Relaxed structures from a DFT study of interstitial B in HfZrO4 (P21)

They can include metastable forms and reference structures, such as a clean host or a free molecule. Learned potentials proposed many of the starting structures, and made any amorphous part.

A periodic cell (BHf16O64Zr16, charge +1), relaxed in r2SCAN:
97
Lattice="-0.0046 0 10.5321 10.0993 0 5.2652 -0.0023 10.1551 5.266" pbc="T T T"
O 2.153 0.726 1.927
Zr 1.169 2.589 2.482
Zr 3.876 0.033 2.769
O 2.891 3.279 3.344
O 5.228 1.277 3.849
O 0.192 1.3 3.867
O 0.312 6.36 3.925
O 0.191 3.845 4.048
O 2.854 0.753 4.555
O 7.896 0.804 4.577
O 2.915 5.825 4.594
Hf 3.894 2.566 5.085
Hf 6.228 0.031 5.425
Hf 1.21 0.068 5.407
Hf 1.204 5.086 5.421
O 7.213 3.237 5.916
O 2.206 3.273 5.957
O 2.219 8.374 5.954
O 4.844 1.294 6.468
O 9.881 1.302 6.496
O 4.841 6.408 6.502
O 4.826 3.828 6.634
O 2.151 0.715 7.197
O 7.184 0.676 7.197
O 7.031 5.552 7.238
O 2.163 5.785 7.193
Zr 1.206 2.601 7.727
Zr 6.243 2.589 7.71
Zr 1.22 7.653 7.708
Zr 6.106 7.53 7.785
Zr 3.876 0.043 8.067
Zr 8.921 0.039 8.061
Zr 3.856 5.075 8.072
Zr 8.872 5.183 8.085
O 8.259 7.412 8.28
O 7.958 3.218 8.583
O 2.901 3.261 8.614
O 2.935 8.332 8.601
O 5.257 1.302 9.144
O 0.197 6.37 9.084
O 0.314 1.385 9.243
O 5.212 6.34 9.189
O 5.242 3.823 9.322
O 0.2 3.883 9.323
O 0.227 8.921 9.325
O 5.272 8.875 9.315
O 2.893 0.723 9.844
O 7.919 0.727 9.836
O 2.843 5.85 9.839
O 7.98 5.673 9.952
Hf 8.915 2.59 10.331
Hf 3.862 2.565 10.368
Hf 3.841 7.643 10.395
Hf 8.992 7.578 10.367
Hf 1.156 0.038 10.7
Hf 6.189 0.099 10.678
Hf 1.186 5.096 10.718
Hf 6.221 5.074 10.719
O 7.268 8.345 11.099
O 2.185 3.303 11.236
O 7.228 3.292 11.227
O 2.122 8.395 11.238
O 4.821 1.312 11.733
O 9.952 1.334 11.704
O 4.846 6.383 11.749
O 9.928 6.374 11.734
O 4.847 3.845 11.921
O 9.927 3.838 11.916
O 4.861 8.906 11.92
O 9.933 8.904 11.936
O 7.17 0.853 12.368
O 2.169 5.835 12.47
O 7.184 5.794 12.486
Zr 6.212 2.602 12.991
Zr 1.175 7.645 13.039
Zr 6.226 7.641 12.973
Zr 8.88 0.398 13.337
Zr 3.868 5.121 13.338
Zr 8.918 5.076 13.295
O 8 3.2 13.84
O 2.898 8.342 13.867
O 7.943 8.314 13.868
O 5.257 6.389 14.404
O 5.25 3.83 14.576
O 5.289 8.913 14.599
O 0.09 8.961 14.58
O 7.923 5.781 15.106
Hf 9.012 7.556 15.492
Hf 3.89 7.652 15.61
Hf 8.964 2.622 15.676
Hf 6.217 5.069 15.961
O 7.433 8.268 16.68
O 9.929 6.37 16.971
O 9.894 3.856 17.203
O 4.939 8.923 17.177
O 9.698 8.841 17.264
B 8.347 8.519 17.878

A periodic cell (BHf16O64Zr16, charge +1), relaxed in r2SCAN:
97
Lattice="-0.0046 0 10.5321 10.0993 0 5.2652 -0.0023 10.1551 5.266" pbc="T T T"
O 2.139 0.684 1.904
Zr 1.166 2.525 2.46
O 2.873 3.243 3.328
O 0.142 1.255 3.841
O 5.192 1.281 3.868
O 0.168 6.332 3.853
O 0.166 3.783 4.002
O 2.822 0.734 4.549
O 7.855 0.726 4.553
O 2.808 5.807 4.629
Hf 3.848 2.534 5.088
Hf 1.164 0.003 5.446
Hf 1.089 4.976 5.386
O 2.1 3.199 5.881
O 7.216 3.29 5.955
O 2.203 8.369 5.993
O 9.892 1.254 6.446
O 4.822 1.274 6.458
O 4.89 6.394 6.5
O 4.838 3.829 6.698
O 7.192 0.72 7.168
O 2.131 0.759 7.174
O 7.185 5.79 7.201
O 2.324 5.804 7.296
Zr 0.934 2.537 7.625
Zr 6.203 2.525 7.708
Zr 6.271 7.695 7.713
B 1.812 4.617 7.763
Zr 1.165 7.711 7.759
Zr 3.817 0.015 8.048
Zr 8.911 5.082 8.039
Zr 3.841 10.153 8.076
Zr 4.189 5.217 8.15
O 2.648 3.714 8.473
O 7.887 3.252 8.575
O 2.904 8.309 8.635
O 7.969 8.279 8.631
O 0.116 1.251 9.115
O 5.176 1.296 9.122
O 0.276 6.341 9.144
O 5.408 6.421 9.242
O 0.204 8.884 9.322
O 5.237 8.909 9.323
O 0.095 3.779 9.403
O 5.183 3.82 9.351
O 7.848 0.688 9.791
O 2.796 0.853 9.791
O 7.961 5.74 9.883
O 2.945 5.859 9.887
Hf 8.827 2.504 10.282
Hf 3.889 7.642 10.42
Hf 8.933 7.576 10.388
Hf 3.909 2.523 10.451
Hf 1.157 0.014 10.671
Hf 6.191 0.001 10.694
Hf 1.212 5.073 10.719
Hf 6.197 10.146 10.7
Hf 6.273 5.066 10.781
O 7.099 3.154 11.17
O 2.202 3.272 11.191
O 7.247 8.342 11.233
O 2.211 8.389 11.266
O 9.82 1.223 11.698
O 4.809 1.274 11.738
O 9.602 3.721 11.752
O 10.004 6.336 11.76
O 4.871 6.351 11.789
O 9.901 8.885 11.924
O 4.84 3.815 11.981
O 4.871 8.894 11.955
O 7.147 0.644 12.472
O 2.152 5.783 12.469
O 7.255 5.762 12.468
Zr 6.226 2.534 13.028
Zr 1.161 7.615 13.015
Zr 6.238 7.612 13.012
Zr 9.02 5.048 13.328
Zr 8.888 10.145 13.31
Zr 3.855 5.088 13.368
O 7.917 3.233 13.856
O 2.865 8.346 13.906
O 7.964 8.292 13.868
O 5.221 6.355 14.433
O 5.217 3.818 14.626
O 0.188 8.867 14.612
O 5.23 8.895 14.596
O 7.927 5.815 15.093
Hf 8.871 2.508 15.648
Hf 3.859 7.624 15.636
Hf 8.934 7.601 15.627
Hf 6.245 5.091 15.946
O 7.26 8.362 16.489
O 9.909 6.333 16.991
O 9.917 3.797 17.207
O 4.852 8.905 17.187
O 9.91 8.865 17.201
Zr 8.877 10.127 18.597

A periodic cell (BHf16O64Zr16, charge +3), relaxed in r2SCAN:
97
Lattice="-0.0046 0 10.5321 10.0993 0 5.2652 -0.0023 10.1551 5.266" pbc="T T T"
O 2.149 0.724 1.891
Zr 1.169 2.548 2.418
O 2.879 3.235 3.312
O 5.212 1.25 3.803
O 0.227 1.263 3.866
O 0.151 6.34 3.877
O 0.152 3.802 4.028
O 2.852 0.706 4.543
O 7.89 0.729 4.54
O 2.821 5.812 4.576
Hf 3.815 2.528 5.042
Hf 1.138 5.07 5.421
O 2.156 3.257 5.949
O 7.249 3.257 5.928
O 2.179 8.364 5.984
O 4.847 1.228 6.349
O 9.883 1.269 6.459
O 4.833 6.346 6.483
O 4.808 3.803 6.617
O 7.198 0.63 7.123
O 2.209 0.718 7.183
O 7.18 5.748 7.187
O 2.129 5.777 7.179
Zr 6.125 2.402 7.439
Zr 1.133 7.633 7.729
Zr 6.221 7.606 7.727
Zr 1.244 2.531 7.762
Zr 3.8 5.133 8.013
Zr 8.925 5.136 8.027
Zr 3.832 10.135 8.022
O 3.027 3.256 8.606
O 2.848 8.312 8.61
O 7.912 8.316 8.628
O 7.808 3.117 8.699
O 0.181 1.257 9.12
O 5.24 1.284 9.077
O 0.181 6.347 9.154
O 5.193 6.331 9.172
O 0.211 3.8 9.313
O 0.186 8.884 9.322
O 5.208 8.858 9.296
O 5.593 3.741 9.358
B 6.864 3.306 9.697
O 2.831 0.759 9.84
O 2.843 5.797 9.832
O 7.86 5.766 9.819
O 7.951 0.722 9.851
Hf 3.824 7.639 10.343
Hf 9.178 2.414 10.418
Hf 3.823 2.478 10.384
Hf 8.904 7.589 10.368
Hf 6.23 10.06 10.627
Hf 1.152 5.09 10.705
Hf 1.223 10.09 10.707
Hf 6.127 5.356 10.829
O 7.253 3.228 10.997
O 2.179 3.275 11.205
O 7.173 8.236 11.208
O 2.182 8.329 11.259
O 4.877 1.282 11.704
O 9.877 6.32 11.744
O 9.999 1.216 11.77
O 4.741 6.446 11.826
O 9.906 3.764 11.935
O 4.925 3.876 11.885
O 4.862 8.913 11.936
O 9.868 8.875 11.919
O 7.239 0.755 12.423
O 2.106 5.75 12.47
O 7.179 5.793 12.485
Zr 6.177 2.516 13.04
Zr 1.167 7.613 13.031
Zr 6.196 7.675 13.07
Zr 3.861 10.129 13.335
Zr 8.91 10.148 13.336
Zr 3.829 5.092 13.353
Zr 8.922 5.081 13.352
O 7.925 3.236 13.802
O 2.877 8.325 13.896
O 7.926 8.34 13.892
O 5.217 6.346 14.427
O 5.223 3.795 14.582
O 0.171 8.866 14.603
O 5.229 8.892 14.617
O 7.893 5.81 15.098
Hf 8.935 2.516 15.582
Hf 3.849 7.621 15.648
Hf 8.918 7.62 15.638
Hf 6.196 5.087 15.945
Hf 1.135 10.141 15.959
Hf 6.251 10.142 15.965
O 7.241 8.351 16.517
O 9.865 6.344 17.024
O 9.857 3.8 17.191
O 4.861 8.884 17.191
O 9.91 8.863 17.204
Zr 8.904 10.13 18.596

A periodic cell (BHf16O64Zr16, charge +3), relaxed in r2SCAN:
97
Lattice="-0.0046 0 10.5321 10.0993 0 5.2652 -0.0023 10.1551 5.266" pbc="T T T"
O 2.186 0.724 1.94
Zr 1.209 2.568 2.499
Zr 3.896 0.019 2.8
O 2.918 3.272 3.37
O 0.151 6.384 3.832
O 0.202 1.288 3.895
O 5.262 1.261 3.887
O 0.2 3.83 4.063
O 2.855 5.86 4.544
O 2.87 0.76 4.571
O 7.93 0.771 4.626
Hf 3.926 2.568 5.104
Hf 1.223 0.068 5.395
Hf 1.202 5.08 5.401
Hf 6.209 0.016 5.466
O 2.216 8.37 5.946
O 2.249 3.302 5.98
O 7.272 3.323 5.989
O 4.849 1.291 6.499
O 9.913 1.292 6.514
O 4.814 6.359 6.478
O 4.881 3.828 6.662
O 2.151 0.703 7.198
O 7.204 0.715 7.204
O 2.154 5.778 7.168
O 7.169 5.806 7.198
Zr 1.23 2.588 7.721
Zr 6.24 2.568 7.747
Zr 1.237 7.636 7.689
Zr 5.985 7.508 7.808
Zr 3.876 0.044 8.084
Zr 8.93 0.03 8.06
Zr 3.808 5.033 8.068
Zr 8.883 5.091 8.064
O 2.913 3.227 8.644
O 7.945 3.268 8.64
O 2.93 8.33 8.603
O 0.181 6.321 9.001
O 5.266 1.291 9.169
O 0.301 1.392 9.249
O 5.127 6.313 9.166
O 5.252 3.808 9.342
O 0.199 3.861 9.339
O 0.243 8.894 9.307
O 5.247 8.864 9.35
O 7.921 0.736 9.846
O 2.795 5.853 9.829
O 7.845 5.915 9.789
O 2.902 0.724 9.864
Hf 8.941 2.546 10.366
Hf 3.891 2.555 10.403
Hf 3.807 7.627 10.401
Hf 8.972 7.617 10.401
Hf 1.201 0.031 10.733
Hf 6.202 0.076 10.669
Hf 1.181 5.071 10.713
Hf 6.227 5.077 10.706
O 2.072 8.383 11.236
O 7.26 8.376 11.161
O 2.211 3.304 11.259
O 7.292 3.321 11.266
O 9.916 6.35 11.671
O 4.848 6.359 11.727
O 4.885 1.288 11.757
O 9.935 1.284 11.782
O 4.888 3.813 11.942
O 9.959 3.805 11.904
O 4.841 8.901 11.927
O 9.933 8.893 11.93
O 7.246 0.676 12.442
O 7.212 5.804 12.435
O 2.169 5.822 12.469
Zr 6.252 2.538 13.008
Zr 1.23 7.592 13.032
Zr 6.213 7.626 12.962
Zr 8.899 5.001 13.247
Zr 3.895 5.089 13.331
Zr 8.991 0.327 13.494
O 7.93 8.327 13.847
O 8.034 3.11 13.852
O 2.905 8.341 13.862
O 5.248 6.365 14.398
O 5.294 3.813 14.589
O 5.292 8.899 14.604
O 0.127 8.975 14.57
O 7.905 5.75 15.033
Hf 9.024 7.475 15.351
Hf 3.886 7.639 15.598
Hf 8.973 2.623 15.717
Hf 6.225 5.085 15.974
O 7.379 8.246 16.572
O 9.902 6.384 16.943
O 9.933 3.838 17.229
O 4.916 8.898 17.181
O 9.586 8.852 17.237
B 8.304 8.439 17.576
O 7.933 8.335 18.891

A periodic cell (BHf16O64Zr16, charge +2, atomic moments summing to 0.7 μB), relaxed in r2SCAN:
97
Lattice="-0.0046 0 10.5321 10.0993 0 5.2652 -0.0023 10.1551 5.266" pbc="T T T"
O 2.104 0.582 1.96
Zr 1.147 2.521 2.503
O 2.907 3.242 3.371
O 5.228 1.248 3.89
O 0.133 1.275 3.926
O 0.161 6.363 3.873
O 0.126 3.824 4.077
O 7.866 0.648 4.587
O 2.828 0.731 4.577
O 2.834 5.791 4.673
Hf 3.866 2.519 5.085
Hf 1.139 0.002 5.435
Hf 1.092 5.064 5.4
O 2.152 8.323 5.941
O 7.13 3.216 5.952
O 2.182 3.281 5.961
O 9.874 1.238 6.521
O 4.807 1.25 6.5
O 4.794 6.319 6.497
O 4.861 3.793 6.635
O 2.102 0.649 7.21
O 7.179 0.697 7.178
O 7.139 5.742 7.206
O 1.975 5.624 7.451
Zr 1.221 2.533 7.69
Zr 6.203 2.505 7.75
Zr 1.112 7.835 7.66
Zr 6.2 7.6 7.76
Zr 3.971 4.979 8.029
Zr 3.837 0.008 8.086
Zr 8.87 0.021 8.106
Zr 8.861 5.071 8.102
Zr 3.84 10.14 8.08
O 3.021 3.095 8.538
O 7.899 3.213 8.63
O 2.858 8.278 8.616
O 7.915 8.319 8.592
B 1.393 5.437 8.781
O 0.281 6.407 9.01
O 0.676 4.178 9.089
O 5.239 1.244 9.174
O 0.149 1.412 9.186
O 5.108 6.318 9.163
O 5.25 3.814 9.325
O 0.153 8.903 9.31
O 5.194 8.855 9.348
O 2.537 5.659 9.728
O 7.843 5.833 9.83
O 2.856 0.692 9.855
O 7.862 0.714 9.857
Hf 8.886 7.649 10.343
Hf 3.886 2.486 10.361
Hf 8.889 2.526 10.39
Hf 3.826 7.633 10.393
Hf 1.142 0.054 10.693
Hf 6.177 5.08 10.72
Hf 6.146 10.125 10.715
O 2.173 3.089 11.231
Hf 1.172 4.864 11.181
O 2.138 8.346 11.217
O 7.186 8.32 11.241
O 7.228 3.297 11.283
O 4.811 6.339 11.727
O 9.892 6.385 11.714
O 4.845 1.258 11.775
O 9.885 1.275 11.766
O 4.834 3.797 11.937
O 9.878 3.809 11.907
O 4.8 8.872 11.922
O 9.821 8.934 11.875
O 7.197 0.707 12.468
O 7.15 5.773 12.474
O 2.269 5.91 12.503
Zr 6.225 2.531 13.008
Zr 6.194 7.636 13.002
Zr 1.155 7.673 13.018
Zr 8.915 0.034 13.322
Zr 8.83 5.077 13.271
Zr 3.893 5.051 13.397
O 8.055 3.23 13.917
O 2.88 8.315 13.89
O 7.929 8.281 13.887
O 5.236 6.337 14.435
O 5.277 3.793 14.586
O 0.173 8.949 14.574
O 5.234 8.879 14.588
O 7.965 5.772 15.111
Hf 3.856 7.614 15.631
Hf 8.756 2.387 15.714
Hf 8.895 7.603 15.655
Hf 6.223 5.076 15.968
Hf 6.191 10.128 15.992
O 7.218 8.297 16.503
O 9.694 3.709 17.096
O 9.88 6.318 17.067
O 4.842 8.86 17.209
O 9.861 8.887 17.183

A periodic cell (BHf16O64Zr16, charge +2, atomic moments summing to 0.7 μB), relaxed in r2SCAN:
97
Lattice="-0.0046 0 10.5321 10.0993 0 5.2652 -0.0023 10.1551 5.266" pbc="T T T"
O 2.169 0.723 1.932
Zr 1.187 2.582 2.486
Zr 3.888 0.025 2.778
O 2.905 3.269 3.351
O 0.198 1.297 3.879
O 5.242 1.269 3.872
O 0.239 6.38 3.892
O 0.199 3.847 4.045
O 2.865 0.748 4.56
O 7.921 0.77 4.595
O 2.883 5.837 4.565
Hf 3.903 2.564 5.092
Hf 6.223 0.025 5.444
Hf 1.22 0.066 5.405
Hf 1.196 5.095 5.411
O 7.231 3.261 5.933
O 2.204 8.36 5.944
O 2.222 3.29 5.963
O 4.847 1.291 6.481
O 9.894 1.298 6.508
O 4.819 6.372 6.481
O 4.852 3.822 6.646
O 2.144 0.714 7.198
O 7.192 0.695 7.2
O 7.09 5.661 7.204
O 2.153 5.777 7.189
Zr 1.222 2.612 7.721
Zr 6.241 2.577 7.727
Zr 1.229 7.646 7.701
Zr 6.038 7.502 7.769
Zr 3.875 0.049 8.071
Zr 8.925 0.038 8.066
Zr 3.83 5.049 8.073
Zr 8.879 5.161 8.083
O 8.104 7.737 8.356
O 2.91 3.242 8.626
O 7.957 3.251 8.591
O 2.942 8.33 8.596
O 0.186 6.359 9.066
O 5.259 1.295 9.153
O 5.179 6.322 9.17
O 0.334 1.4 9.253
O 5.244 3.814 9.331
O 0.197 3.883 9.328
O 0.228 8.91 9.324
O 5.293 8.868 9.309
O 7.918 0.746 9.84
O 2.822 5.85 9.836
O 2.903 0.714 9.856
O 7.938 5.74 9.9
Hf 8.925 2.584 10.331
Hf 3.873 2.556 10.383
Hf 3.837 7.636 10.391
Hf 8.98 7.607 10.389
Hf 1.171 0.035 10.709
Hf 6.197 0.089 10.674
Hf 1.178 5.09 10.723
Hf 6.222 5.062 10.717
O 7.264 8.353 11.147
O 2.193 3.306 11.243
O 7.247 3.282 11.241
O 2.113 8.387 11.233
O 4.848 1.298 11.745
O 9.943 1.331 11.728
O 4.847 6.37 11.736
O 9.92 6.368 11.723
O 4.86 3.825 11.931
O 9.936 3.833 11.902
O 4.852 8.905 11.914
O 9.932 8.9 11.942
O 7.178 0.752 12.426
O 2.158 5.832 12.471
O 7.19 5.783 12.474
Zr 6.226 2.569 12.999
Zr 1.202 7.63 13.039
Zr 6.215 7.632 12.967
Zr 8.916 5.047 13.273
Zr 3.872 5.105 13.33
Zr 8.942 0.421 13.38
O 8.032 3.132 13.83
O 2.9 8.35 13.864
O 7.928 8.324 13.874
O 5.245 6.374 14.399
O 5.265 3.818 14.574
O 5.292 8.906 14.594
O 0.081 8.987 14.577
O 7.91 5.779 15.075
Hf 9.007 7.525 15.433
Hf 3.882 7.647 15.597
Hf 8.97 2.619 15.696
Hf 6.215 5.064 15.958
O 7.432 8.345 16.68
O 9.894 6.377 16.978
O 9.904 3.851 17.214
O 4.916 8.899 17.161
O 9.703 8.839 17.267
B 8.381 8.519 17.75

A periodic cell (BHf32O128Zr32, charge +3), relaxed in r2SCAN:
193
Lattice="10.1016 -10.1551 -0.0009 -10.1016 -10.1551 0.0009 -10.097 0 -10.5312" pbc="T T T"
Hf -8.92 -15.219 -10.362
Hf -3.872 -10.151 -10.36
Hf -19.023 -10.136 -10.362
Hf -13.97 -5.051 -10.365
Hf -13.963 -15.222 -10.341
Hf -14.023 -10.157 -10.345
Hf -8.903 -10.162 -10.346
Hf -8.924 -5.196 -10.012
O -7.897 -17.032 -9.839
O -7.896 -11.958 -9.834
O -2.828 -11.962 -9.839
O -12.97 -11.947 -9.828
O -12.995 -6.874 -9.83
O -7.881 -6.936 -9.77
O -2.835 -6.856 -9.825
O -7.919 -1.824 -9.842
O -5.296 -3.808 -9.351
O -10.306 -13.96 -9.343
O -5.236 -13.951 -9.329
O -15.36 -8.871 -9.313
O -10.281 -8.931 -9.29
O -5.24 -8.891 -9.322
O -0.194 -8.877 -9.334
O -10.302 -3.817 -9.295
O -15.366 -11.417 -9.156
O -10.275 -16.496 -9.133
O -5.238 -16.471 -9.137
O -10.29 -11.438 -9.138
O -5.208 -11.422 -9.127
O -0.185 -11.417 -9.144
O -10.311 -6.417 -9.145
O -5.223 -6.351 -9.132
O -7.955 -19.618 -8.612
O -13.019 -14.516 -8.6
O -7.945 -14.527 -8.593
O -2.887 -14.526 -8.62
O -7.939 -9.493 -8.573
O -12.972 -9.405 -8.645
O -2.889 -9.449 -8.612
O -7.886 -4.35 -8.566
Zr -8.911 -17.764 -8.078
Zr -13.982 -12.678 -8.075
Zr -8.917 -12.683 -8.069
Zr -3.864 -12.687 -8.055
Zr -13.996 -7.592 -8.051
Zr -3.855 -7.619 -8.064
Zr -8.883 -7.695 -7.989
Zr -8.934 -2.491 -8.04
Zr -11.294 -15.224 -7.754
Zr -6.242 -15.22 -7.729
Zr -11.301 -10.169 -7.73
Zr -6.202 -10.161 -7.721
Zr -16.351 -10.14 -7.724
Zr -1.183 -10.137 -7.735
Zr -11.317 -5.07 -7.689
Zr -6.17 -5.087 -7.69
O -7.198 -17.064 -7.198
O -12.277 -11.988 -7.197
O -7.19 -12.001 -7.185
O -2.15 -11.988 -7.189
O -12.268 -6.899 -7.188
O -7.193 -6.912 -7.173
O -2.158 -6.91 -7.179
O -7.215 -1.824 -7.187
O -9.933 -13.967 -6.69
O -4.873 -13.958 -6.656
O -14.97 -8.885 -6.671
O -4.857 -8.884 -6.65
O 0.184 -8.879 -6.673
O -9.909 -3.808 -6.661
O -4.847 -3.806 -6.66
O -9.932 -8.904 -6.646
O -9.9 -16.496 -6.488
O -4.852 -16.495 -6.47
O -14.965 -11.422 -6.484
O -9.903 -11.426 -6.477
O -4.839 -11.417 -6.462
O 0.198 -11.417 -6.478
O -9.897 -6.354 -6.469
O -4.837 -6.346 -6.455
O -2.198 -14.485 -5.966
O -12.309 -9.413 -5.972
O -7.252 -9.394 -5.965
O -2.195 -9.416 -5.957
O 2.85 -9.404 -5.971
O -7.229 -4.35 -5.957
O -2.188 -4.347 -5.958
O -7.267 -14.49 -5.888
Hf -6.212 -17.78 -5.452
Hf -11.293 -12.689 -5.457
Hf -6.209 -12.686 -5.444
Hf -1.166 -12.681 -5.43
Hf -11.276 -7.607 -5.429
Hf -6.21 -7.616 -5.417
Hf -1.169 -7.616 -5.443
Hf -6.229 -2.541 -5.432
Hf -8.985 -15.239 -5.153
Hf -3.868 -15.231 -5.105
Hf -13.987 -10.163 -5.112
Hf -3.866 -10.154 -5.084
Hf 1.179 -10.163 -5.112
Hf -8.945 -10.11 -5.127
Hf -8.921 -5.074 -5.088
Hf -3.879 -5.068 -5.098
O -2.83 -17.02 -4.565
O -7.907 -11.951 -4.584
O -2.858 -11.965 -4.558
O 2.192 -11.965 -4.58
O -7.891 -6.882 -4.557
O 2.229 -6.843 -4.582
O -2.867 -1.811 -4.574
O -2.816 -6.848 -4.515
O -10.258 -13.903 -4.081
O -0.201 -13.949 -4.064
O -0.164 -8.875 -4.072
O 4.86 -8.885 -4.069
O -10.293 -8.841 -4.056
O -5.239 -3.797 -4.059
O -5.287 -13.986 -4.049
O -5.224 -8.871 -4.036
O -5.174 -16.524 -3.89
O -0.171 -16.477 -3.861
O -5.232 -11.427 -3.856
O -0.186 -11.409 -3.872
O 4.858 -11.414 -3.871
O -10.336 -11.337 -3.915
O -5.207 -6.343 -3.855
O -0.184 -6.336 -3.91
O -2.9 -19.616 -3.353
O -2.926 -14.531 -3.333
O 2.16 -14.523 -3.34
O -7.969 -9.493 -3.334
O 2.159 -9.479 -3.348
O -2.864 -9.427 -3.333
O -2.899 -4.354 -3.346
O -8.073 -14.665 -3.129
Zr -8.955 -12.452 -2.878
Zr 1.254 -7.627 -2.866
Zr -3.82 -17.797 -2.802
Zr -3.854 -12.684 -2.789
Zr 1.195 -12.678 -2.802
Zr -8.915 -7.589 -2.793
Zr -3.837 -7.598 -2.788
Zr -3.88 -2.497 -2.8
Zr -6.071 -15.322 -2.511
Zr -1.176 -15.206 -2.469
Zr -6.228 -10.129 -2.467
Zr -1.142 -10.118 -2.488
Zr 3.881 -10.139 -2.463
Zr -6.225 -5.064 -2.468
Zr -1.249 -5.072 -2.54
Zr -11.299 -10.098 -2.446
O 3.04 -7.033 -1.992
O -2.134 -17.069 -1.929
O -7.222 -11.99 -1.92
O -2.156 -11.961 -1.933
O 2.905 -11.986 -1.928
O -7.183 -6.915 -1.926
O -2.009 -6.903 -1.864
O -2.134 -1.843 -1.925
B 1.445 -4.704 -1.824
O 0.725 -5.96 -1.492
O 0.343 -3.746 -1.52
O -4.962 -13.965 -1.378
O 0.175 -13.925 -1.4
O -9.91 -8.859 -1.391
O -4.846 -8.88 -1.388
O 5.259 -8.885 -1.382
O 0.165 -8.72 -1.369
O -4.836 -3.803 -1.396
O -4.814 -16.484 -1.212
O 0.201 -16.469 -1.205
O -9.916 -11.388 -1.224
O -4.87 -11.421 -1.198
O 0.198 -11.353 -1.214
O 5.257 -11.416 -1.205
O -4.812 -6.34 -1.21
O 2.582 -4.477 -0.86
O -2.23 -14.457 -0.715
O 2.865 -14.492 -0.698
O -2.217 -9.462 -0.693
O -7.235 -9.42 -0.695
O 2.86 -9.426 -0.685
O 7.9 -9.401 -0.7
O -2.104 -4.353 -0.712
Hf -1.159 -17.749 -0.163
Hf -1.176 -12.666 -0.177
Hf 3.882 -12.693 -0.172
Hf -6.224 -12.639 -0.165
Hf -6.216 -7.599 -0.172
Hf 3.906 -7.645 -0.181
Hf -1.189 -2.518 -0.158
Hf -1.312 -7.785 -0.069
